Relaxed structures from a DFT study of an adatom of Mo on free-standing monolayer 2H-WSe2

They can include metastable forms and reference structures, such as a clean host or a free molecule. Learned potentials proposed many of the starting structures, and made any amorphous part.

A slab (MoSe72W36), relaxed in r2SCAN+rVV10:
109
Lattice="19.7951 0 0 -9.8975 17.143 0 0 0 19" pbc="T T F"
Se 0.012 1.986 6.742
Se -6.522 13.303 6.742
Se -8.286 16.168 6.729
Se 16.481 1.901 6.824
Se -1.651 4.786 6.819
Se 1.666 4.778 6.833
Se 14.836 4.76 6.839
Se -3.293 7.622 6.831
Se 0.015 7.633 6.838
Se 13.191 7.61 6.839
Se -4.928 10.462 6.819
Se -1.629 10.481 6.838
Se 11.537 10.464 6.824
Se -3.277 13.339 6.833
Se 9.869 13.314 6.797
Se 8.218 16.175 6.797
Se 3.284 1.839 6.864
Se 6.579 1.893 6.87
Se 9.879 1.898 6.875
Se 13.18 1.9 6.86
Se 4.943 4.739 6.867
Se 8.233 4.748 6.875
Se 11.53 4.752 6.86
Se 3.314 7.624 6.861
Se 6.598 7.608 6.873
Se 9.885 7.606 6.86
Se 1.668 10.486 6.86
Se 4.962 10.479 6.873
Se 8.259 10.471 6.867
Se 0.012 13.343 6.861
Se 3.309 13.343 6.873
Se 6.599 13.333 6.865
Se -5.013 16.21 6.864
Se -1.672 16.196 6.867
Se 1.641 16.195 6.874
Se 4.95 16.203 6.868
W -0.015 0.051 8.376
W -8.21 14.246 8.376
W 13.195 0.004 8.534
W 16.529 0.016 8.501
W 4.921 2.825 8.527
W 8.227 2.845 8.54
W -1.649 2.865 8.461
W 1.643 2.856 8.479
W 11.537 2.853 8.531
W 14.845 2.857 8.507
W -3.3 5.718 8.495
W 0.004 5.721 8.492
W 3.299 5.712 8.52
W 6.586 5.701 8.538
W 9.89 5.707 8.531
W 13.191 5.71 8.51
W -4.945 8.568 8.495
W -1.643 8.575 8.501
W 1.658 8.576 8.519
W 4.956 8.572 8.535
W 8.251 8.567 8.533
W 11.547 8.569 8.506
W -6.591 11.424 8.461
W -3.291 11.428 8.492
W 0.009 11.432 8.519
W 3.312 11.435 8.534
W 6.615 11.436 8.534
W 9.928 11.448 8.5
W -4.953 14.28 8.478
W -1.651 14.286 8.52
W 1.654 14.291 8.536
W 4.964 14.296 8.534
W 8.266 14.295 8.507
W -6.762 17.048 8.525
W -3.34 17.134 8.527
W -0.017 17.139 8.538
Se 0.004 1.902 10.115
Se -1.644 4.756 10.147
Se -4.951 10.483 10.147
Se -6.598 13.338 10.115
Se 3.228 1.827 10.166
Se 6.562 1.883 10.201
Se 9.885 1.9 10.202
Se 13.202 1.913 10.189
Se 16.517 1.924 10.156
Se 1.64 4.75 10.162
Se 4.924 4.734 10.194
Se 8.238 4.753 10.202
Se 11.548 4.762 10.19
Se 14.852 4.766 10.167
Se -3.297 7.62 10.162
Se -0.001 7.616 10.17
Se 3.298 7.615 10.19
Se 6.6 7.612 10.2
Se 9.908 7.619 10.189
Se 13.203 7.621 10.167
Se -1.652 10.476 10.169
Se 1.653 10.478 10.189
Se 4.963 10.481 10.199
Se 8.282 10.49 10.184
Se 11.575 10.484 10.156
Se -3.314 13.331 10.161
Se -0.004 13.333 10.19
Se 3.31 13.342 10.199
Se 6.618 13.344 10.19
Se 9.926 13.394 10.213
Se -5.051 16.167 10.165
Se -1.686 16.183 10.194
Se 1.645 16.195 10.201
Se 4.979 16.213 10.184
Se 8.317 16.184 10.214
Mo -8.888 15.82 10.321
Se -7.875 16.405 12.271

A slab (MoSe72W36), relaxed in HSE06:
109
Lattice="19.7233 0 0 -9.8616 17.0809 0 0 0 19" pbc="T T F"
Se 0.012 1.977 6.74
Se -6.5 13.255 6.74
Se -8.256 16.109 6.734
Se 16.421 1.894 6.818
Se 14.782 4.743 6.831
Se -1.645 4.769 6.811
Se 1.66 4.759 6.826
Se -3.281 7.595 6.822
Se 0.015 7.605 6.83
Se 13.143 7.583 6.831
Se -4.91 10.424 6.811
Se -1.623 10.444 6.83
Se 11.495 10.427 6.818
Se -3.266 13.291 6.826
Se 9.835 13.265 6.793
Se 8.188 16.118 6.793
Se 3.272 1.828 6.863
Se 6.554 1.886 6.865
Se 9.842 1.892 6.867
Se 13.132 1.893 6.852
Se 4.925 4.72 6.861
Se 8.203 4.73 6.867
Se 11.488 4.734 6.851
Se 3.302 7.596 6.853
Se 6.575 7.581 6.866
Se 9.849 7.579 6.852
Se 1.662 10.449 6.851
Se 4.946 10.442 6.865
Se 8.231 10.434 6.862
Se 0.012 13.295 6.853
Se 3.298 13.295 6.865
Se 6.578 13.287 6.861
Se -1.668 16.138 6.861
Se 1.635 16.137 6.866
Se 4.934 16.144 6.862
Se -4.999 16.152 6.863
W -0.018 0.052 8.374
W -8.182 14.192 8.374
W 13.147 0.005 8.522
W 16.469 0.017 8.493
W 1.636 2.847 8.471
W 4.904 2.814 8.52
W 8.198 2.835 8.53
W 11.496 2.843 8.519
W 14.79 2.847 8.495
W -1.646 2.857 8.452
W -3.288 5.698 8.483
W 0.004 5.701 8.481
W 3.287 5.692 8.509
W 6.563 5.68 8.527
W 9.854 5.686 8.519
W 13.143 5.69 8.498
W -4.927 8.537 8.483
W -1.637 8.543 8.488
W 1.652 8.545 8.506
W 4.938 8.542 8.524
W 8.222 8.536 8.522
W 11.505 8.538 8.495
W -6.566 11.379 8.452
W -3.278 11.386 8.481
W 0.009 11.391 8.506
W 3.3 11.394 8.522
W 6.592 11.395 8.524
W 9.893 11.406 8.493
W -4.933 14.227 8.471
W -1.645 14.234 8.509
W 1.649 14.239 8.523
W 4.946 14.244 8.524
W 8.239 14.245 8.501
W -6.736 16.987 8.523
W -3.329 17.073 8.52
W -0.017 17.077 8.527
Se 0.001 1.9 10.104
Se 16.456 1.921 10.143
Se -1.639 4.741 10.133
Se 1.634 4.735 10.148
Se -3.284 7.593 10.146
Se -4.931 10.443 10.133
Se 11.535 10.443 10.144
Se -6.571 13.284 10.104
Se -3.3 13.281 10.148
Se 3.215 1.824 10.156
Se 6.541 1.878 10.19
Se 9.85 1.893 10.187
Se 13.154 1.906 10.174
Se 4.907 4.718 10.18
Se 8.209 4.736 10.187
Se 11.507 4.745 10.174
Se 14.798 4.749 10.152
Se -0.001 7.59 10.154
Se 3.285 7.589 10.174
Se 6.576 7.585 10.185
Se 9.872 7.591 10.174
Se 13.156 7.593 10.152
Se -1.645 10.437 10.154
Se 1.647 10.44 10.172
Se 4.944 10.443 10.184
Se 8.252 10.451 10.171
Se -0.003 13.284 10.174
Se 3.298 13.294 10.184
Se 6.594 13.296 10.177
Se 9.89 13.344 10.202
Se -5.03 16.106 10.157
Se -1.678 16.124 10.18
Se 1.639 16.136 10.185
Se 8.283 16.127 10.202
Se 4.959 16.154 10.17
Mo -8.855 15.764 10.321
Se -7.855 16.338 12.266

A slab (MoSe72W36, charge +1, net moment 5 μB), relaxed in HSE06:
109
Lattice="19.7233 0 0 -9.8616 17.0809 0 0 0 19" pbc="T T F"
Se 0 1.893 6.941
Se 3.29 1.899 6.907
Se 6.574 1.9 6.896
Se 9.862 1.899 6.89
Se 13.15 1.9 6.896
Se 16.434 1.899 6.907
Se -1.646 4.741 6.903
Se 1.647 4.741 6.903
Se 4.932 4.743 6.896
Se 8.219 4.745 6.889
Se 11.505 4.745 6.889
Se 14.791 4.743 6.896
Se -3.288 7.591 6.891
Se 0 7.587 6.895
Se 3.289 7.591 6.891
Se 6.576 7.591 6.89
Se 9.862 7.591 6.889
Se 13.148 7.591 6.89
Se -4.932 10.438 6.891
Se -1.644 10.438 6.889
Se 1.645 10.438 6.889
Se 4.932 10.438 6.891
Se 8.22 10.438 6.896
Se 11.504 10.438 6.896
Se -6.578 13.284 6.903
Se -3.291 13.287 6.895
Se 0 13.286 6.889
Se 3.291 13.287 6.894
Se 6.579 13.284 6.903
Se 9.862 13.282 6.907
Se -8.222 16.134 6.941
Se -4.932 16.136 6.903
Se -1.644 16.133 6.891
Se 1.644 16.133 6.891
Se 4.932 16.136 6.903
Se 8.223 16.134 6.941
W 0 0 8.605
W 3.305 0.011 8.579
W 6.581 0.002 8.559
W 9.862 0.002 8.552
W 13.143 0.001 8.559
W 16.418 0.011 8.578
W 4.936 2.85 8.566
W 8.221 2.849 8.554
W 11.503 2.849 8.554
W 14.787 2.85 8.565
W 1.662 2.856 8.579
W 18.061 2.856 8.579
W -3.291 5.698 8.559
W 0 5.693 8.563
W 3.292 5.698 8.559
W 6.578 5.695 8.554
W 9.862 5.694 8.552
W 13.146 5.695 8.554
W -4.932 8.54 8.552
W -1.645 8.541 8.553
W 1.645 8.541 8.553
W 4.932 8.54 8.552
W 8.219 8.537 8.554
W 11.505 8.537 8.554
W -6.572 11.381 8.559
W -3.287 11.386 8.553
W 0 11.387 8.551
W 3.288 11.386 8.553
W 6.573 11.381 8.559
W 9.862 11.381 8.565
W -4.931 14.234 8.564
W -1.642 14.235 8.553
W 1.643 14.235 8.553
W 4.932 14.234 8.563
W 8.219 14.213 8.578
W 11.505 14.213 8.579
Se 3.306 1.909 10.239
Se 6.586 1.9 10.221
Se 9.862 1.899 10.216
Se 13.138 1.9 10.221
Se 16.417 1.908 10.239
Se 0 1.955 10.244
Se 8.221 4.746 10.216
Se 11.503 4.746 10.216
Se -1.653 4.766 10.229
Se 1.654 4.766 10.229
Se 4.939 4.753 10.221
Se 14.785 4.753 10.221
Se -3.289 7.598 10.217
Se 0 7.598 10.217
Se 3.29 7.598 10.217
Se 6.575 7.591 10.216
Se 9.862 7.588 10.216
Se 13.148 7.591 10.216
Se -4.926 10.433 10.217
Se -1.642 10.439 10.214
Se 1.643 10.439 10.214
Se 4.927 10.433 10.217
Se 8.215 10.427 10.221
Se 11.509 10.427 10.221
Se -6.56 13.266 10.229
Se -3.281 13.282 10.217
Se 0 13.284 10.214
Se 3.282 13.282 10.217
Se 6.561 13.266 10.229
Se 9.862 13.264 10.239
Se -8.168 16.103 10.244
Se -4.907 16.13 10.229
Se -1.636 16.131 10.217
Se 1.637 16.131 10.217
Se 4.907 16.13 10.229
Se 8.168 16.103 10.243
Mo 0 0 12.111

A slab (MoSe72W36, net moment 4 μB), relaxed in HSE06:
109
Lattice="19.7233 0 0 -9.8616 17.0809 0 0 0 19" pbc="T T F"
Se 9.86 1.9 7.048
Se 8.216 4.745 7.049
Se 11.504 4.746 7.049
Se 6.574 7.592 7.049
Se 9.86 7.593 7.049
Se 13.146 7.592 7.048
Se -1.645 10.438 7.047
Se 1.644 10.438 7.047
Se -0.001 13.287 7.047
Se 3.286 1.898 7.094
Se 6.568 1.9 7.066
Se 13.152 1.901 7.066
Se 16.432 1.9 7.093
Se -1.643 4.726 7.087
Se 1.64 4.725 7.088
Se 4.928 4.739 7.066
Se 14.792 4.74 7.066
Se -3.288 7.589 7.051
Se -0.001 7.581 7.059
Se 3.286 7.588 7.052
Se -4.934 10.441 7.051
Se 4.932 10.441 7.052
Se 8.222 10.444 7.066
Se 11.5 10.443 7.066
Se -6.59 13.296 7.088
Se -3.296 13.29 7.058
Se 3.295 13.291 7.059
Se 6.589 13.298 7.088
Se 9.861 13.288 7.095
Se -4.948 16.14 7.088
Se -1.647 16.133 7.051
Se 1.646 16.134 7.051
Se 4.947 16.141 7.088
Se -0.002 1.841 7.216
Se -8.264 16.159 7.211
Se 8.265 16.162 7.214
W 6.586 -0.001 8.726
W 9.861 0.002 8.71
W 13.136 -0.001 8.726
W 4.935 2.85 8.742
W 8.222 2.851 8.714
W 11.498 2.851 8.714
W 14.784 2.852 8.742
W -3.293 5.705 8.726
W -0.001 5.699 8.741
W 3.291 5.704 8.726
W 6.579 5.698 8.714
W 9.86 5.695 8.71
W 13.141 5.698 8.714
W -1.645 8.543 8.712
W 1.643 8.543 8.712
W 4.931 8.54 8.71
W 8.217 8.535 8.714
W 11.504 8.535 8.714
W 14.79 8.54 8.71
W -6.568 11.378 8.726
W -3.286 11.386 8.712
W -0.001 11.388 8.707
W 3.284 11.386 8.712
W 6.567 11.379 8.726
W 9.861 11.382 8.743
W -4.926 14.231 8.74
W -1.642 14.234 8.712
W 1.64 14.234 8.712
W 4.925 14.232 8.741
W 3.327 0.036 8.782
W 16.392 0.041 8.782
W 1.694 2.864 8.783
W 18.022 2.865 8.782
W 8.227 14.184 8.784
W 11.495 14.183 8.783
W -9.856 17.075 8.957
Se 3.329 1.922 10.449
Se 6.596 1.902 10.386
Se 9.86 1.898 10.375
Se 13.125 1.902 10.386
Se 16.39 1.925 10.449
Se 8.222 4.748 10.374
Se 11.499 4.749 10.374
Se -1.664 4.79 10.41
Se 1.661 4.791 10.41
Se 4.944 4.762 10.387
Se 14.777 4.764 10.386
Se -3.291 7.606 10.377
Se -0.001 7.61 10.382
Se 3.289 7.606 10.377
Se 6.573 7.593 10.375
Se 9.86 7.587 10.374
Se 13.148 7.593 10.375
Se -4.921 10.429 10.377
Se -1.641 10.44 10.371
Se 1.639 10.441 10.371
Se 4.919 10.429 10.377
Se 8.209 10.419 10.387
Se 11.512 10.419 10.387
Se -6.544 13.245 10.409
Se 6.543 13.247 10.41
Se 9.861 13.239 10.448
Se -3.271 13.276 10.382
Se -0.001 13.282 10.371
Se 3.27 13.277 10.382
Se -4.881 16.126 10.409
Se -1.63 16.128 10.377
Se 1.629 16.129 10.377
Se 4.881 16.127 10.41
Se -0.002 2.081 10.506
Se -8.061 16.041 10.5
Se 8.06 16.043 10.504
Mo 0.002 -0.001 11.953

A slab (MoSe72W36, net moment 6 μB), relaxed in HSE06:
109
Lattice="19.7233 0 0 -9.8616 17.0809 0 0 0 19" pbc="T T F"
Se 0.001 1.892 6.702
Se 3.288 1.898 6.694
Se 6.575 1.898 6.688
Se 9.862 1.898 6.687
Se 13.149 1.898 6.688
Se 16.437 1.898 6.694
Se -1.644 4.74 6.693
Se 1.645 4.74 6.693
Se 4.932 4.745 6.688
Se 8.219 4.745 6.687
Se 11.506 4.745 6.687
Se 14.793 4.745 6.688
Se -3.286 7.591 6.689
Se 0.001 7.589 6.69
Se 3.288 7.591 6.689
Se 6.575 7.592 6.687
Se 9.862 7.591 6.687
Se 13.15 7.592 6.687
Se -4.931 10.439 6.689
Se -1.643 10.438 6.689
Se 1.645 10.438 6.689
Se 4.932 10.439 6.689
Se 8.219 10.438 6.688
Se 11.506 10.438 6.688
Se -6.578 13.287 6.693
Se -3.289 13.287 6.69
Se 0.001 13.285 6.689
Se 3.29 13.286 6.69
Se 6.58 13.287 6.693
Se 9.862 13.285 6.694
Se -8.222 16.135 6.702
Se -4.934 16.135 6.693
Se -1.644 16.132 6.689
Se 1.645 16.132 6.689
Se 4.935 16.135 6.693
Se 8.223 16.135 6.702
W 9.862 0 8.349
W 8.219 2.847 8.349
W 11.505 2.847 8.349
W 6.576 5.694 8.349
W 9.862 5.694 8.348
W 13.149 5.694 8.349
W -4.93 8.54 8.349
W 4.932 8.54 8.349
W 8.219 8.54 8.349
W 11.506 8.54 8.349
W 0.001 11.387 8.35
W 0.001 0 8.369
W 3.289 0.004 8.357
W 6.576 0.001 8.351
W 13.148 0.001 8.351
W 16.436 0.004 8.357
W 1.648 2.846 8.357
W 4.935 2.849 8.351
W 14.789 2.849 8.351
W 18.076 2.846 8.357
W -3.288 5.694 8.351
W 0.001 5.692 8.353
W 3.29 5.694 8.351
W -1.643 8.54 8.35
W 1.644 8.54 8.35
W -6.574 11.385 8.351
W -3.287 11.387 8.35
W 3.288 11.387 8.35
W 6.576 11.385 8.351
W 9.862 11.383 8.351
W -4.932 14.235 8.353
W -1.643 14.234 8.35
W 1.645 14.234 8.35
W 4.933 14.235 8.353
W 8.222 14.231 8.358
W 11.503 14.231 8.357
Se 0.001 1.907 10.035
Se 3.296 1.903 10.021
Se 6.578 1.9 10.012
Se 9.862 1.898 10.011
Se 13.146 1.9 10.012
Se 16.429 1.903 10.021
Se -1.646 4.749 10.016
Se 1.647 4.749 10.016
Se 4.935 4.747 10.012
Se 8.22 4.745 10.01
Se 11.505 4.745 10.01
Se 14.79 4.746 10.012
Se -3.287 7.592 10.012
Se 0.001 7.592 10.012
Se 3.289 7.592 10.012
Se 6.576 7.591 10.011
Se 9.862 7.59 10.01
Se 13.149 7.591 10.011
Se -4.93 10.437 10.012
Se -1.643 10.438 10.011
Se 1.644 10.438 10.011
Se 4.931 10.437 10.012
Se 8.219 10.435 10.013
Se 11.506 10.435 10.012
Se -6.572 13.281 10.016
Se -3.286 13.285 10.012
Se 0.001 13.285 10.011
Se 3.287 13.285 10.012
Se 6.573 13.281 10.016
Se 9.862 13.276 10.021
Se -8.21 16.128 10.035
Se -4.925 16.132 10.016
Se -1.642 16.132 10.012
Se 1.643 16.132 10.012
Se 4.927 16.132 10.016
Se 8.211 16.128 10.036
Mo 0.001 0 12.313

A slab (MoSe72W36, net moment 6 μB), relaxed in HSE06:
109
Lattice="19.7233 0 0 -9.8616 17.0809 0 0 0 19" pbc="T T F"
Se 0 1.892 6.71
Se 3.287 1.898 6.701
Se 6.574 1.898 6.694
Se 9.862 1.898 6.693
Se 13.149 1.898 6.694
Se 16.436 1.898 6.701
Se -1.644 4.74 6.7
Se 1.645 4.74 6.7
Se 4.931 4.744 6.694
Se 8.218 4.745 6.692
Se 11.505 4.745 6.692
Se 14.792 4.744 6.694
Se -3.287 7.591 6.694
Se 0 7.588 6.696
Se 3.287 7.591 6.694
Se 6.574 7.592 6.693
Se 9.862 7.591 6.692
Se 13.149 7.592 6.693
Se -4.931 10.439 6.694
Se -1.644 10.438 6.694
Se 1.644 10.438 6.694
Se 4.932 10.439 6.694
Se 8.219 10.438 6.694
Se 11.505 10.438 6.694
Se -6.579 13.287 6.7
Se -3.29 13.287 6.696
Se 0 13.286 6.694
Se 3.29 13.287 6.696
Se 6.579 13.287 6.7
Se 9.862 13.285 6.701
Se -8.223 16.135 6.709
Se -4.935 16.135 6.7
Se -1.644 16.132 6.694
Se 1.645 16.132 6.694
Se 4.935 16.135 6.7
Se 8.223 16.135 6.709
W 0 0 8.377
W 3.288 0.004 8.364
W 6.576 0.001 8.357
W 9.862 0 8.355
W 13.147 0.001 8.357
W 16.435 0.004 8.365
W 1.648 2.846 8.365
W 4.935 2.849 8.358
W 8.219 2.847 8.355
W 11.505 2.847 8.355
W 14.789 2.849 8.358
W 18.075 2.846 8.364
W -3.289 5.694 8.357
W 0 5.691 8.36
W 3.289 5.694 8.357
W 6.575 5.694 8.355
W 9.862 5.694 8.354
W 13.148 5.694 8.355
W -4.931 8.54 8.355
W -1.644 8.54 8.356
W 1.644 8.54 8.356
W 4.931 8.54 8.355
W 8.218 8.539 8.354
W 11.505 8.539 8.354
W -6.575 11.385 8.357
W -3.287 11.387 8.356
W 0 11.387 8.355
W 3.288 11.387 8.356
W 6.575 11.385 8.357
W 9.862 11.383 8.357
W -4.933 14.235 8.36
W -1.644 14.234 8.356
W 1.644 14.234 8.356
W 4.933 14.235 8.36
W 8.221 14.231 8.364
W 11.502 14.231 8.364
Se 0 1.907 10.043
Se 3.296 1.903 10.028
Se 6.578 1.9 10.019
Se 9.862 1.898 10.016
Se 13.145 1.9 10.019
Se 16.428 1.903 10.028
Se -1.646 4.749 10.022
Se 1.647 4.749 10.022
Se 4.934 4.747 10.018
Se 8.219 4.745 10.016
Se 11.504 4.745 10.016
Se 14.789 4.747 10.018
Se -3.288 7.593 10.017
Se 0 7.592 10.018
Se 3.288 7.593 10.017
Se 6.575 7.591 10.016
Se 9.862 7.59 10.016
Se 13.149 7.591 10.016
Se -4.93 10.437 10.017
Se -1.643 10.438 10.017
Se 1.644 10.438 10.017
Se 4.93 10.437 10.017
Se 8.218 10.434 10.018
Se 11.506 10.434 10.018
Se -6.572 13.28 10.022
Se -3.286 13.285 10.018
Se 0 13.285 10.017
Se 3.287 13.285 10.018
Se 6.572 13.28 10.022
Se 9.862 13.275 10.028
Se -8.21 16.127 10.043
Se -4.925 16.132 10.022
Se -1.642 16.132 10.017
Se 1.642 16.132 10.017
Se 4.926 16.132 10.022
Se 8.21 16.127 10.043
Mo 0 0 12.308

A slab (MoSe72W36, charge -1, net moment 7 μB), relaxed in HSE06:
109
Lattice="19.7233 0 0 -9.8616 17.0809 0 0 0 19" pbc="T T F"
Se 0.001 1.894 6.73
Se 3.288 1.898 6.716
Se 6.576 1.897 6.71
Se 9.863 1.898 6.708
Se 13.15 1.897 6.71
Se 16.437 1.898 6.717
Se -1.645 4.74 6.716
Se 1.645 4.74 6.716
Se 4.931 4.745 6.71
Se 8.218 4.744 6.707
Se 11.506 4.744 6.707
Se 14.793 4.745 6.71
Se -3.287 7.591 6.709
Se 0 7.589 6.711
Se 3.286 7.59 6.709
Se 6.574 7.591 6.708
Se 9.861 7.591 6.707
Se 13.149 7.591 6.708
Se -4.932 10.44 6.709
Se -1.645 10.438 6.709
Se 1.644 10.438 6.709
Se 4.931 10.439 6.709
Se 8.217 10.437 6.71
Se 11.505 10.438 6.71
Se -6.58 13.286 6.716
Se -3.289 13.287 6.711
Se 0 13.286 6.709
Se 3.29 13.287 6.711
Se 6.58 13.286 6.716
Se 9.861 13.285 6.717
Se -8.221 16.134 6.73
Se -4.934 16.136 6.716
Se -1.644 16.132 6.709
Se 1.646 16.132 6.709
Se 4.936 16.136 6.716
Se 8.223 16.134 6.73
W 0.001 0 8.393
W 3.292 0.006 8.379
W 6.577 0 8.37
W 9.863 0 8.367
W 13.148 0.001 8.37
W 16.433 0.006 8.379
W 1.652 2.847 8.379
W 4.935 2.848 8.371
W 8.22 2.847 8.367
W 11.505 2.847 8.367
W 14.79 2.849 8.371
W 18.073 2.848 8.379
W -3.289 5.696 8.37
W 0 5.693 8.373
W 3.289 5.695 8.37
W 6.576 5.694 8.367
W 9.862 5.693 8.365
W 13.148 5.694 8.367
W -4.931 8.541 8.367
W -1.644 8.541 8.368
W 1.644 8.541 8.368
W 4.931 8.54 8.367
W 8.218 8.538 8.367
W 11.505 8.539 8.367
W -6.575 11.385 8.37
W -3.288 11.388 8.368
W 0 11.388 8.367
W 3.287 11.387 8.368
W 6.573 11.385 8.37
W 9.861 11.382 8.371
W -4.932 14.235 8.373
W -1.643 14.234 8.368
W 1.644 14.234 8.368
W 4.933 14.235 8.373
W 8.222 14.227 8.379
W 11.502 14.227 8.379
Se 3.297 1.903 10.04
Se 6.58 1.899 10.028
Se 9.863 1.899 10.026
Se 13.145 1.899 10.028
Se 16.428 1.904 10.04
Se 4.934 4.748 10.028
Se 8.219 4.745 10.025
Se 11.505 4.745 10.025
Se 14.789 4.749 10.028
Se -1.648 4.751 10.033
Se 1.648 4.751 10.032
Se -3.288 7.594 10.027
Se 0 7.594 10.027
Se 3.287 7.593 10.027
Se 6.575 7.59 10.025
Se 9.861 7.59 10.025
Se 13.148 7.591 10.026
Se -4.93 10.438 10.027
Se -1.644 10.439 10.026
Se 1.643 10.438 10.026
Se 4.929 10.437 10.027
Se 8.216 10.432 10.028
Se 11.506 10.433 10.028
Se -6.571 13.278 10.033
Se -3.285 13.285 10.027
Se 0 13.286 10.026
Se 3.286 13.284 10.027
Se 6.572 13.278 10.033
Se 9.862 13.274 10.039
Se -4.923 16.132 10.033
Se -1.641 16.131 10.027
Se 1.643 16.131 10.027
Se 4.925 16.132 10.033
Se 0.001 1.914 10.051
Se -8.204 16.124 10.05
Se 8.205 16.124 10.051
Mo 0.002 0.001 12.293

A slab (MoSe72W36, charge -1, net moment 5 μB), relaxed in HSE06:
109
Lattice="19.7233 0 0 -9.8616 17.0809 0 0 0 19" pbc="T T F"
Se 0.003 1.893 6.715
Se 3.288 1.897 6.7
Se 6.575 1.898 6.696
Se 9.863 1.898 6.691
Se 13.15 1.899 6.696
Se 16.438 1.897 6.701
Se -1.643 4.74 6.702
Se 1.646 4.739 6.701
Se 4.933 4.744 6.696
Se 8.219 4.745 6.691
Se 11.507 4.744 6.692
Se 14.794 4.744 6.695
Se -3.286 7.59 6.695
Se 0.002 7.589 6.696
Se 3.288 7.591 6.694
Se 6.575 7.591 6.692
Se 9.864 7.592 6.692
Se 13.15 7.592 6.691
Se -4.929 10.44 6.695
Se -1.643 10.438 6.693
Se 1.646 10.438 6.695
Se 4.934 10.439 6.695
Se 8.22 10.44 6.696
Se 11.506 10.438 6.695
Se -6.578 13.287 6.701
Se -3.289 13.287 6.695
Se 0.002 13.287 6.694
Se 3.292 13.287 6.696
Se 6.581 13.287 6.703
Se 9.864 13.286 6.701
Se -8.22 16.133 6.715
Se -4.933 16.135 6.702
Se -1.643 16.133 6.695
Se 1.646 16.132 6.694
Se 4.937 16.136 6.702
Se 8.224 16.135 6.715
W 9.862 5.694 8.35
W 0.003 0 8.378
W 3.291 0.007 8.365
W 6.577 0.001 8.355
W 9.865 0.002 8.352
W 13.147 0.001 8.355
W 16.436 0.008 8.364
W 1.654 2.846 8.364
W 4.933 2.847 8.356
W 8.222 2.848 8.351
W 11.504 2.847 8.351
W 14.792 2.848 8.356
W 18.074 2.845 8.364
W -3.288 5.694 8.355
W 0.003 5.694 8.358
W 3.29 5.695 8.355
W 6.578 5.696 8.351
W 13.15 5.696 8.351
W -4.932 8.539 8.352
W -1.641 8.541 8.353
W 1.644 8.54 8.353
W 4.934 8.54 8.352
W 8.218 8.538 8.351
W 11.508 8.539 8.351
W -6.574 11.384 8.355
W -3.284 11.389 8.353
W 0 11.387 8.352
W 3.29 11.389 8.353
W 6.575 11.385 8.356
W 9.865 11.385 8.356
W -4.93 14.234 8.358
W -1.643 14.233 8.353
W 1.647 14.235 8.353
W 4.932 14.234 8.359
W 8.225 14.228 8.365
W 11.503 14.227 8.365
Se 0.003 1.912 10.036
Se 3.298 1.903 10.027
Se 6.58 1.899 10.012
Se 9.863 1.899 10.011
Se 13.145 1.901 10.013
Se 16.428 1.903 10.026
Se 4.937 4.748 10.012
Se 8.22 4.746 10.01
Se 11.505 4.745 10.009
Se 14.79 4.748 10.013
Se -1.646 4.751 10.017
Se 1.649 4.75 10.018
Se -3.287 7.593 10.011
Se 0.002 7.594 10.013
Se 3.289 7.594 10.012
Se 6.576 7.591 10.011
Se 9.864 7.591 10.009
Se 13.149 7.592 10.012
Se -4.927 10.437 10.011
Se -1.642 10.439 10.011
Se 1.645 10.438 10.01
Se 4.931 10.436 10.012
Se 8.219 10.434 10.012
Se 11.507 10.433 10.014
Se -6.57 13.279 10.018
Se -3.284 13.284 10.013
Se 0.002 13.285 10.01
Se 3.287 13.285 10.013
Se 6.573 13.279 10.018
Se 9.864 13.274 10.026
Se -8.204 16.124 10.037
Se -4.922 16.132 10.018
Se -1.64 16.132 10.011
Se 1.643 16.131 10.012
Se 4.926 16.133 10.018
Se 8.209 16.126 10.036
Mo 9.85 17.072 12.309
